Relaxed structures from a DFT study of MeSO3H adsorbed on bare Co(0001)

They can include metastable forms and reference structures, such as a clean host or a free molecule. Learned potentials proposed many of the starting structures, and made any amorphous part.

A slab (CCo64H4O3S, net moment 115.4 μB), relaxed in r2SCAN+rVV10 with the first 32 atoms held:
73
Lattice="9.8533 0 0 -4.9267 8.5332 0 0 0 27" pbc="T T F"
Co 0 1.422 5
Co 2.463 1.422 5
Co 4.927 1.422 5
Co 7.39 1.422 5
Co -1.232 3.555 5
Co 1.232 3.555 5
Co 3.695 3.555 5
Co 6.158 3.555 5
Co -2.463 5.689 5
Co 0 5.689 5
Co 2.463 5.689 5
Co 4.927 5.689 5
Co -3.695 7.822 5
Co -1.232 7.822 5
Co 1.232 7.822 5
Co 3.695 7.822 5
Co 1.232 0.711 7.001
Co 3.695 0.711 7.001
Co 6.158 0.711 7.001
Co 8.622 0.711 7.001
Co 0 2.844 7.001
Co 2.463 2.844 7.001
Co 4.927 2.844 7.001
Co 7.39 2.844 7.001
Co -1.232 4.978 7.001
Co 1.232 4.978 7.001
Co 3.695 4.978 7.001
Co 6.158 4.978 7.001
Co -2.463 7.111 7.001
Co 0 7.111 7.001
Co 2.463 7.111 7.001
Co 4.927 7.111 7.001
Co 1.189 3.585 9.047
Co 3.659 3.578 9.048
Co -0.022 1.436 9.088
Co 2.407 1.437 9.077
Co 4.886 1.448 9.053
Co 7.35 1.445 9.056
Co -1.276 3.576 9.051
Co 6.116 3.577 9.07
Co -2.509 5.713 9.055
Co -0.042 5.712 9.062
Co 2.422 5.711 9.061
Co 4.887 5.713 9.056
Co -1.27 7.841 9.053
Co 1.189 7.846 9.061
Co 3.651 7.843 9.054
Co -3.735 7.866 9.102
Co 3.674 0.733 10.966
Co 6.12 0.731 10.989
Co 8.57 0.732 10.973
Co -0.038 2.877 10.967
Co 2.435 2.876 10.962
Co 4.881 2.859 10.998
Co 7.354 2.864 10.99
Co -1.264 4.994 10.983
Co 1.198 4.992 10.987
Co 3.656 4.989 10.988
Co 6.123 4.99 10.989
Co -2.485 7.115 10.979
Co -0.034 7.13 10.988
Co 2.423 7.127 10.986
Co 4.878 7.111 10.978
Co 1.199 0.736 11.158
H 3.139 1.877 13.124
O 1.066 0.458 13.232
H 0.683 3.217 13.68
O 3.018 1.691 14.1
S 1.571 1.165 14.408
C 0.624 2.635 14.604
H -0.404 2.331 14.799
H 1.034 3.19 15.445
O 1.625 0.446 15.63

A slab (CCo64H4O3S, net moment 115.4 μB), relaxed in r2SCAN+rVV10 with the first 32 atoms held:
73
Lattice="9.8533 0 0 -4.9267 8.5332 0 0 0 27" pbc="T T F"
Co 0 1.422 5
Co 2.463 1.422 5
Co 4.927 1.422 5
Co 7.39 1.422 5
Co -1.232 3.555 5
Co 1.232 3.555 5
Co 3.695 3.555 5
Co 6.158 3.555 5
Co -2.463 5.689 5
Co 0 5.689 5
Co 2.463 5.689 5
Co 4.927 5.689 5
Co -3.695 7.822 5
Co -1.232 7.822 5
Co 1.232 7.822 5
Co 3.695 7.822 5
Co 1.232 0.711 7.001
Co 3.695 0.711 7.001
Co 6.158 0.711 7.001
Co 8.622 0.711 7.001
Co 0 2.844 7.001
Co 2.463 2.844 7.001
Co 4.927 2.844 7.001
Co 7.39 2.844 7.001
Co -1.232 4.978 7.001
Co 1.232 4.978 7.001
Co 3.695 4.978 7.001
Co 6.158 4.978 7.001
Co -2.463 7.111 7.001
Co 0 7.111 7.001
Co 2.463 7.111 7.001
Co 4.927 7.111 7.001
Co 3.661 3.581 9.04
Co -2.509 5.708 9.045
Co 3.655 7.844 9.048
Co 2.413 1.432 9.064
Co 4.885 1.447 9.06
Co 7.348 1.444 9.052
Co -0.024 1.455 9.118
Co -1.262 3.568 9.078
Co 1.171 3.58 9.067
Co 6.117 3.576 9.064
Co -0.042 5.718 9.056
Co 2.424 5.71 9.053
Co 4.887 5.709 9.061
Co -1.269 7.844 9.058
Co 1.19 7.846 9.061
Co -3.737 7.857 9.078
Co 2.451 2.876 10.926
Co 3.674 0.739 10.983
Co 6.12 0.731 10.989
Co 8.563 0.718 10.968
Co 4.88 2.861 11.005
Co 7.341 2.864 10.979
Co -1.27 5.007 10.971
Co 1.208 5.012 10.972
Co 3.657 4.988 10.995
Co 6.125 4.99 10.989
Co -2.485 7.114 10.969
Co -0.033 7.137 10.989
Co 2.426 7.128 10.983
Co 4.881 7.108 10.971
Co 1.209 0.702 11.085
Co -0.029 2.886 11.098
H 2.938 2.467 13.151
O 1.049 0.588 13.316
O 0.12 2.873 13.365
S 1.029 1.9 13.933
O 2.481 2.469 14.053
C 0.658 1.723 15.638
H -0.358 1.337 15.687
H 1.366 1.021 16.072
H 0.725 2.702 16.105

A slab (CCo64H4O3S, net moment 115.3 μB), relaxed in r2SCAN+rVV10 with the first 32 atoms held:
73
Lattice="9.8533 0 0 -4.9267 8.5332 0 0 0 27" pbc="T T F"
Co 0 1.422 5
Co 2.463 1.422 5
Co 4.927 1.422 5
Co 7.39 1.422 5
Co -1.232 3.555 5
Co 1.232 3.555 5
Co 3.695 3.555 5
Co 6.158 3.555 5
Co -2.463 5.689 5
Co 0 5.689 5
Co 2.463 5.689 5
Co 4.927 5.689 5
Co -3.695 7.822 5
Co -1.232 7.822 5
Co 1.232 7.822 5
Co 3.695 7.822 5
Co 1.232 0.711 7.001
Co 3.695 0.711 7.001
Co 6.158 0.711 7.001
Co 8.622 0.711 7.001
Co 0 2.844 7.001
Co 2.463 2.844 7.001
Co 4.927 2.844 7.001
Co 7.39 2.844 7.001
Co -1.232 4.978 7.001
Co 1.232 4.978 7.001
Co 3.695 4.978 7.001
Co 6.158 4.978 7.001
Co -2.463 7.111 7.001
Co 0 7.111 7.001
Co 2.463 7.111 7.001
Co 4.927 7.111 7.001
Co 4.888 1.447 9.049
Co 1.196 3.575 9.044
Co 4.886 5.707 9.043
Co -3.729 7.849 9.039
Co -0.053 1.437 9.078
Co 2.424 1.448 9.059
Co 7.364 1.444 9.078
Co -1.271 3.583 9.056
Co 3.656 3.578 9.063
Co 6.118 3.579 9.062
Co -2.507 5.712 9.066
Co -0.044 5.709 9.054
Co 2.426 5.724 9.074
Co -1.272 7.846 9.055
Co 1.199 7.835 9.078
Co 3.633 7.857 9.106
Co 4.922 7.115 10.933
Co 1.218 0.728 10.971
Co 3.664 0.732 10.984
Co 6.113 0.743 10.962
Co -0.026 2.876 10.972
Co 2.433 2.869 10.989
Co 4.896 2.865 10.991
Co 7.351 2.877 10.98
Co -1.272 4.997 10.989
Co 1.191 4.981 10.968
Co 3.674 4.99 10.985
Co 6.122 5.002 11.006
Co -2.501 7.129 10.988
Co -0.058 7.126 10.972
Co 8.61 0.736 11.099
Co 2.41 7.107 11.081
H 4.785 6.394 13.107
O 2.253 7.182 13.317
O 8.748 0.552 13.362
S 3.406 7.817 13.924
O 4.597 6.809 14.015
C 3.098 8.049 15.635
H 7.207 0.231 15.701
H 2.82 7.091 16.067
H 4 8.449 16.091

A slab (CCo64H4O3S, net moment 115.6 μB), relaxed in r2SCAN+rVV10 with the first 32 atoms held:
73
Lattice="9.8533 0 0 -4.9267 8.5332 0 0 0 27" pbc="T T F"
Co 0 1.422 5
Co 2.463 1.422 5
Co 4.927 1.422 5
Co 7.39 1.422 5
Co -1.232 3.555 5
Co 1.232 3.555 5
Co 3.695 3.555 5
Co 6.158 3.555 5
Co -2.463 5.689 5
Co 0 5.689 5
Co 2.463 5.689 5
Co 4.927 5.689 5
Co -3.695 7.822 5
Co -1.232 7.822 5
Co 1.232 7.822 5
Co 3.695 7.822 5
Co 1.232 0.711 7.001
Co 3.695 0.711 7.001
Co 6.158 0.711 7.001
Co 8.622 0.711 7.001
Co 0 2.844 7.001
Co 2.463 2.844 7.001
Co 4.927 2.844 7.001
Co 7.39 2.844 7.001
Co -1.232 4.978 7.001
Co 1.232 4.978 7.001
Co 3.695 4.978 7.001
Co 6.158 4.978 7.001
Co -2.463 7.111 7.001
Co 0 7.111 7.001
Co 2.463 7.111 7.001
Co 4.927 7.111 7.001
Co -0.034 1.44 9.069
Co 2.414 1.441 9.073
Co 4.885 1.445 9.062
Co 7.344 1.448 9.059
Co -1.276 3.578 9.051
Co 1.189 3.583 9.059
Co 3.654 3.579 9.05
Co 6.116 3.577 9.058
Co -2.507 5.72 9.065
Co -0.039 5.711 9.058
Co 2.418 5.712 9.059
Co 4.886 5.72 9.064
Co -1.28 7.845 9.069
Co 1.188 7.848 9.054
Co 3.66 7.843 9.062
Co -3.733 7.85 9.117
Co 3.677 0.741 10.982
Co 6.122 0.723 10.995
Co 8.557 0.745 10.973
Co -0.039 2.865 10.976
Co 2.429 2.867 10.981
Co 4.883 2.87 10.99
Co 7.359 2.868 10.99
Co -1.266 4.993 10.976
Co 1.201 5.001 10.987
Co 3.66 5 10.979
Co 6.121 4.974 10.972
Co -2.461 7.103 11.046
Co -0.028 7.13 10.98
Co 2.429 7.134 10.987
Co 4.857 7.111 11.047
Co 1.188 0.772 11.069
O -3.801 7.865 12.797
H 3.623 7.926 13.069
H 5.043 5.48 13.797
O 3.946 8.076 14.025
S -4.391 7.757 14.156
C 5.532 6.056 14.586
H -3.267 5.788 14.66
O 1.101 0.034 15.172
H 5.027 5.938 15.543

A slab (CCo64H4O3S, net moment 115.7 μB), relaxed in r2SCAN+rVV10 with the first 32 atoms held:
73
Lattice="9.8533 0 0 -4.9267 8.5332 0 0 0 27" pbc="T T F"
Co 0 1.422 5
Co 2.463 1.422 5
Co 4.927 1.422 5
Co 7.39 1.422 5
Co -1.232 3.555 5
Co 1.232 3.555 5
Co 3.695 3.555 5
Co 6.158 3.555 5
Co -2.463 5.689 5
Co 0 5.689 5
Co 2.463 5.689 5
Co 4.927 5.689 5
Co -3.695 7.822 5
Co -1.232 7.822 5
Co 1.232 7.822 5
Co 3.695 7.822 5
Co 1.232 0.711 7.001
Co 3.695 0.711 7.001
Co 6.158 0.711 7.001
Co 8.622 0.711 7.001
Co 0 2.844 7.001
Co 2.463 2.844 7.001
Co 4.927 2.844 7.001
Co 7.39 2.844 7.001
Co -1.232 4.978 7.001
Co 1.232 4.978 7.001
Co 3.695 4.978 7.001
Co 6.158 4.978 7.001
Co -2.463 7.111 7.001
Co 0 7.111 7.001
Co 2.463 7.111 7.001
Co 4.927 7.111 7.001
Co 2.421 1.44 9.039
Co 1.186 3.575 9.045
Co -2.483 5.704 9.025
Co 2.434 5.705 9.04
Co 1.194 7.848 9.033
Co -1.268 7.853 9.044
Co 7.356 1.448 9.05
Co -0.04 1.452 9.055
Co 4.88 1.463 9.081
Co -1.275 3.581 9.094
Co 3.678 3.581 9.079
Co 6.112 3.557 9.101
Co -0.044 5.711 9.06
Co 4.897 5.715 9.095
Co -3.745 7.829 9.064
Co 3.673 7.829 9.071
Co 2.433 2.861 10.947
Co 1.214 5.01 10.942
Co 2.378 7.16 10.949
Co 1.199 0.701 10.968
Co 3.645 0.737 10.98
Co 6.118 0.737 10.963
Co 8.594 0.691 10.955
Co 0.034 2.823 11.041
Co 3.6 5.029 11.023
Co 6.208 5.012 10.959
Co -2.489 7.137 10.955
Co -0.046 7.143 10.971
Co 7.36 2.793 11.054
Co -1.23 5.047 11.066
Co 4.866 7.146 11.136
Co 4.886 2.871 11.156
O -1.229 3.545 12.401
O 4.26 5.812 12.848
S 5.486 4.859 12.937
H -1.051 3.376 13.33
O 5.064 3.454 13.261
H -3.351 6.489 14.308
C 6.248 5.44 14.447
H -2.713 4.844 14.628
H 5.516 5.305 15.244

A slab (CCo64H4O3S, net moment 103.7 μB), relaxed in rev-vdW-DF2 with the first 32 atoms held:
73
Lattice="9.8918 0 0 -4.9459 8.5665 0 0 0 27.1053" pbc="T T F"
Co 0 1.428 5.019
Co 2.473 1.428 5.019
Co 4.946 1.428 5.019
Co 7.419 1.428 5.019
Co -1.237 3.569 5.019
Co 1.237 3.569 5.019
Co 3.709 3.569 5.019
Co 6.182 3.569 5.019
Co -2.473 5.711 5.019
Co 0 5.711 5.019
Co 2.473 5.711 5.019
Co 4.946 5.711 5.019
Co -3.709 7.853 5.019
Co -1.237 7.853 5.019
Co 1.237 7.853 5.019
Co 3.709 7.853 5.019
Co 1.237 0.714 7.028
Co 3.709 0.714 7.028
Co 6.182 0.714 7.028
Co 8.656 0.714 7.028
Co 0 2.855 7.028
Co 2.473 2.855 7.028
Co 4.946 2.855 7.028
Co 7.419 2.855 7.028
Co -1.237 4.997 7.028
Co 1.237 4.997 7.028
Co 3.709 4.997 7.028
Co 6.182 4.997 7.028
Co -2.473 7.139 7.028
Co 0 7.139 7.028
Co 2.473 7.139 7.028
Co 4.946 7.139 7.028
Co 0.025 1.413 9.088
Co 2.468 1.413 9.084
Co 4.958 1.425 9.064
Co 7.431 1.423 9.068
Co -1.23 3.561 9.064
Co 1.245 3.566 9.056
Co 3.724 3.563 9.062
Co 6.193 3.563 9.071
Co -2.465 5.705 9.067
Co 0.01 5.706 9.068
Co 2.484 5.705 9.067
Co 4.958 5.706 9.067
Co -1.225 7.844 9.06
Co 1.247 7.847 9.068
Co 3.719 7.847 9.065
Co -3.698 7.863 9.09
Co 3.737 0.712 10.993
Co 6.187 0.711 11.015
Co 8.644 0.712 11.001
Co 4.947 2.85 11.019
Co 0.002 2.87 10.994
Co 2.491 2.869 10.988
Co 7.424 2.852 11.016
Co -1.228 4.991 11.013
Co 1.245 4.992 11.012
Co 3.714 4.987 11.015
Co 6.188 4.987 11.013
Co -2.453 7.119 11.002
Co 0.01 7.133 11.014
Co 2.476 7.131 11.012
Co 4.943 7.117 10.999
Co 1.247 0.716 11.134
H 3.281 1.909 13.121
O 1.158 0.516 13.232
H 0.8 3.281 13.743
O 3.159 1.723 14.111
S 1.694 1.198 14.425
C 0.76 2.687 14.669
H -0.272 2.386 14.892
H 1.204 3.23 15.511
O 1.756 0.446 15.642

A slab (CCo64H4O3S, net moment 105.8 μB), relaxed in vdW-DF2 with the first 32 atoms held:
73
Lattice="10.2031 0 0 -5.1016 8.8362 0 0 0 27.9585" pbc="T T F"
Co 0 1.472 5.178
Co 2.55 1.472 5.178
Co 5.102 1.472 5.178
Co 7.652 1.472 5.178
Co -1.276 3.681 5.178
Co 1.276 3.681 5.178
Co 3.826 3.681 5.178
Co 6.377 3.681 5.178
Co -2.55 5.891 5.178
Co 0 5.891 5.178
Co 2.55 5.891 5.178
Co 5.102 5.891 5.178
Co -3.826 8.1 5.178
Co -1.276 8.1 5.178
Co 1.276 8.1 5.178
Co 3.826 8.1 5.178
Co 1.276 0.736 7.249
Co 3.826 0.736 7.249
Co 6.377 0.736 7.249
Co 8.928 0.736 7.249
Co 0 2.945 7.249
Co 2.55 2.945 7.249
Co 5.102 2.945 7.249
Co 7.652 2.945 7.249
Co -1.276 5.155 7.249
Co 1.276 5.155 7.249
Co 3.826 5.155 7.249
Co 6.377 5.155 7.249
Co -2.55 7.363 7.249
Co 0 7.363 7.249
Co 2.55 7.363 7.249
Co 5.102 7.363 7.249
Co 1.287 3.677 9.345
Co 0.028 1.456 9.379
Co 2.549 1.456 9.375
Co 5.116 1.468 9.353
Co 7.666 1.467 9.356
Co -1.266 3.672 9.352
Co 3.844 3.674 9.35
Co 6.39 3.674 9.361
Co -2.54 5.883 9.355
Co 0.013 5.884 9.357
Co 2.564 5.884 9.357
Co 5.116 5.883 9.355
Co -3.812 8.109 9.382
Co -1.261 8.09 9.35
Co 1.289 8.093 9.358
Co 3.838 8.092 9.354
Co 3.857 0.734 11.34
Co 8.918 0.732 11.347
Co 0.005 2.959 11.34
Co 2.572 2.958 11.335
Co -2.527 7.342 11.347
Co 5.101 7.339 11.345
Co 6.385 0.732 11.361
Co 5.107 2.938 11.365
Co 7.662 2.94 11.362
Co -1.264 5.146 11.359
Co 1.287 5.147 11.359
Co 3.834 5.143 11.361
Co 6.386 5.143 11.36
Co 0.012 7.357 11.36
Co 2.557 7.354 11.359
Co 1.288 0.737 11.471
H 3.315 1.965 13.728
O 1.19 0.547 13.773
H 0.754 3.319 14.351
O 3.184 1.804 14.701
S 1.689 1.215 14.992
C 0.718 2.718 15.259
H -0.3 2.397 15.473
H 1.152 3.245 16.105
O 1.773 0.463 16.221

The free adsorbate (CH4O3S), relaxed in rev-vdW-DF2:
9
CH4O3S
C 1.108 -0.154 -0.074
S -0.652 -0.349 0.119
O -1.079 -1.463 -0.68
O -0.996 -0.236 1.518
O -1.199 0.991 -0.627
H 1.332 -0.083 -1.144
H 1.57 -1.05 0.357
H 1.431 0.744 0.463
H -1.515 1.6 0.068

The free adsorbate (CH4O3S), relaxed in vdW-DF2:
9
CH4O3S
C 1.129 -0.158 -0.075
S -0.659 -0.359 0.128
O -1.093 -1.477 -0.682
O -1.005 -0.247 1.537
O -1.207 1.015 -0.635
H 1.342 -0.08 -1.138
H 1.59 -1.047 0.349
H 1.441 0.734 0.461
H -1.536 1.62 0.055

A slab (CCo64H4O3S, net moment 104 μB), relaxed in rev-vdW-DF2 with the first 32 atoms held:
73
Lattice="9.8918 0 0 -4.9459 8.5665 0 0 0 27.1053" pbc="T T F"
Co 0 1.428 5.019
Co 2.473 1.428 5.019
Co 4.946 1.428 5.019
Co 7.419 1.428 5.019
Co -1.237 3.569 5.019
Co 1.237 3.569 5.019
Co 3.709 3.569 5.019
Co 6.182 3.569 5.019
Co -2.473 5.711 5.019
Co 0 5.711 5.019
Co 2.473 5.711 5.019
Co 4.946 5.711 5.019
Co -3.709 7.853 5.019
Co -1.237 7.853 5.019
Co 1.237 7.853 5.019
Co 3.709 7.853 5.019
Co 1.237 0.714 7.028
Co 3.709 0.714 7.028
Co 6.182 0.714 7.028
Co 8.656 0.714 7.028
Co 0 2.855 7.028
Co 2.473 2.855 7.028
Co 4.946 2.855 7.028
Co 7.419 2.855 7.028
Co -1.237 4.997 7.028
Co 1.237 4.997 7.028
Co 3.709 4.997 7.028
Co 6.182 4.997 7.028
Co -2.473 7.139 7.028
Co 0 7.139 7.028
Co 2.473 7.139 7.028
Co 4.946 7.139 7.028
Co 1.239 7.847 9.048
Co 0.007 1.431 9.067
Co 2.482 1.423 9.056
Co 4.95 1.437 9.067
Co 7.427 1.433 9.064
Co -1.231 3.568 9.09
Co 1.24 3.563 9.063
Co 3.733 3.574 9.091
Co 6.185 3.561 9.101
Co -2.466 5.695 9.071
Co -0.004 5.701 9.07
Co 2.487 5.7 9.059
Co 4.944 5.695 9.073
Co -3.703 7.844 9.053
Co -1.23 7.847 9.057
Co 3.714 7.847 9.051
Co 1.251 0.707 10.998
Co 3.706 0.695 10.998
Co 6.193 0.687 10.983
Co 8.667 0.675 10.987
Co 2.474 2.838 10.984
Co 1.253 5.013 10.978
Co 6.181 5.055 11.039
Co 0 7.14 11
Co -2.46 7.152 11
Co 2.457 7.159 10.984
Co 4.962 7.171 10.985
Co 0.068 2.818 11.06
Co 4.956 2.802 11.088
Co 7.416 2.809 11.06
Co 3.662 5.029 11.072
Co -1.225 5.053 11.081
O -1.185 3.543 12.411
S 5.435 4.618 12.995
O 5.375 3.09 13.123
O 4.024 5.212 13.103
H -1.063 3.406 13.366
H -2.71 4.718 14.622
C 6.165 5.125 14.566
H 6.184 6.222 14.581
H 5.526 4.72 15.361

A slab (CCo64H4O3S, net moment 106 μB), relaxed in vdW-DF2 with the first 32 atoms held:
73
Lattice="10.2031 0 0 -5.1016 8.8362 0 0 0 27.9585" pbc="T T F"
Co 0 1.472 5.178
Co 2.55 1.472 5.178
Co 5.102 1.472 5.178
Co 7.652 1.472 5.178
Co -1.276 3.681 5.178
Co 1.276 3.681 5.178
Co 3.826 3.681 5.178
Co 6.377 3.681 5.178
Co -2.55 5.891 5.178
Co 0 5.891 5.178
Co 2.55 5.891 5.178
Co 5.102 5.891 5.178
Co -3.826 8.1 5.178
Co -1.276 8.1 5.178
Co 1.276 8.1 5.178
Co 3.826 8.1 5.178
Co 1.276 0.736 7.249
Co 3.826 0.736 7.249
Co 6.377 0.736 7.249
Co 8.928 0.736 7.249
Co 0 2.945 7.249
Co 2.55 2.945 7.249
Co 5.102 2.945 7.249
Co 7.652 2.945 7.249
Co -1.276 5.155 7.249
Co 1.276 5.155 7.249
Co 3.826 5.155 7.249
Co 6.377 5.155 7.249
Co -2.55 7.363 7.249
Co 0 7.363 7.249
Co 2.55 7.363 7.249
Co 5.102 7.363 7.249
Co 2.566 1.465 9.337
Co 7.666 1.476 9.348
Co 2.574 5.874 9.345
Co -3.814 8.088 9.332
Co -1.262 8.089 9.337
Co 1.282 8.087 9.328
Co 3.834 8.088 9.329
Co 0.011 1.476 9.359
Co 5.111 1.482 9.35
Co -1.263 3.676 9.384
Co 1.28 3.671 9.352
Co 3.858 3.686 9.39
Co 6.386 3.674 9.416
Co -2.543 5.865 9.367
Co -0.001 5.875 9.356
Co 5.107 5.866 9.38
Co 1.297 0.727 11.34
Co 3.826 0.71 11.336
Co 6.393 0.695 11.319
Co 8.944 0.681 11.325
Co 2.558 2.921 11.322
Co 1.3 5.173 11.316
Co -2.533 7.383 11.336
Co 0.006 7.362 11.339
Co 2.538 7.384 11.322
Co 5.126 7.409 11.315
Co 0.102 2.89 11.426
Co 5.11 2.866 11.442
Co 7.639 2.864 11.408
Co -1.259 5.24 11.435
Co 3.767 5.189 11.437
Co 6.38 5.229 11.415
O -1.232 3.663 12.768
O 5.52 3.173 13.543
S 5.582 4.723 13.517
O 4.156 5.323 13.547
H -1.161 3.576 13.732
C 6.216 5.133 15.195
H 7.21 4.7 15.297
H 6.25 6.218 15.276
H 5.52 4.698 15.911
